Relaxed surfaces of Ni3In2S2 (R-3m)

Miller indices refer to the conventional cell with roughly a = 5.3 Å, c = 13.5 Å. A slab's termination, or an adsorbate's site, needn't be the most stable one. Unless it was free, the lattice is the bulk crystal's, which may come from another functional.

A (0001) slab (16 In, 24 Ni and 16 S atoms), relaxed in r2SCAN:
56
Lattice="5.3744 0 0 0 9.3088 0 0 0 32.3236" pbc="T T F"
In 0 0.025 6.987
S 0 3.142 7.903
S 2.687 7.706 7.882
Ni 0 1.572 9.418
Ni 1.364 8.52 9.416
Ni 4.01 8.52 9.416
In 2.687 1.563 9.464
Ni 1.301 3.85 9.479
Ni 4.073 3.85 9.479
In 0 6.191 9.46
Ni 2.687 6.25 9.482
S 2.687 4.65 10.877
S 0 9.304 10.858
In 0 3.097 11.678
In 2.687 7.758 11.669
S 2.687 1.547 12.42
S 0 6.209 12.426
Ni 1.343 2.326 13.909
Ni 4.031 2.326 13.909
Ni 0 4.654 13.912
In 2.687 4.654 13.875
Ni 1.344 6.981 13.915
Ni 4.031 6.981 13.915
In 0 9.306 13.904
Ni 2.687 9.306 13.909
S 0 3.104 15.396
S 2.687 7.758 15.4
In 2.687 1.555 16.16
In 0 6.202 16.163
S 0 -0.001 16.923
S 2.687 4.654 16.927
Ni 1.343 0.776 18.409
Ni 4.031 0.776 18.409
In 0 3.104 18.449
Ni 2.687 3.103 18.411
Ni 1.344 5.432 18.415
Ni 4.031 5.432 18.415
Ni 0 7.76 18.415
In 2.687 7.76 18.419
S 2.687 1.549 19.898
S 0 6.21 19.903
In 2.687 4.66 20.646
In 0 0 20.654
S 0 3.107 21.447
S 2.687 7.762 21.466
Ni 0 1.508 22.842
Ni 1.386 3.907 22.844
Ni 3.989 3.907 22.844
In 2.687 1.567 22.864
In 0 6.194 22.859
Ni 2.687 6.185 22.905
Ni 1.323 8.546 22.907
Ni 4.052 8.546 22.907
S 0 0.051 24.441
S 2.687 4.615 24.421
In 2.687 7.733 25.337

A (0001) slab (8 In, 12 Ni and 8 S atoms), relaxed in r2SCAN with the first 14 atoms held:
28
Lattice="5.3744 0 0 -2.6872 4.6544 0 0 0 31.5633" pbc="T T F"
In 0 3.103 11.666
S 2.687 1.551 12.426
In 0 0 13.914
Ni 2.687 0 13.914
Ni -1.344 2.327 13.914
Ni 1.344 2.327 13.914
S 0 3.103 15.401
In 2.687 1.551 16.162
S 0 0 16.922
Ni 1.344 0.776 18.41
Ni 4.031 0.776 18.41
In 0 3.103 18.41
Ni 2.687 3.103 18.41
S 2.687 1.551 19.897
In 0 0 6.991
S 0 3.103 7.865
Ni 0 1.573 9.429
Ni -1.325 3.868 9.429
Ni 1.325 3.868 9.429
In 2.687 1.551 9.529
S 0 0 10.859
In 0 0 20.65
S 0 3.103 21.443
Ni 0 1.504 22.858
Ni -1.385 3.902 22.858
Ni 1.385 3.902 22.858
In 2.687 1.551 22.968
S 0 0 24.408
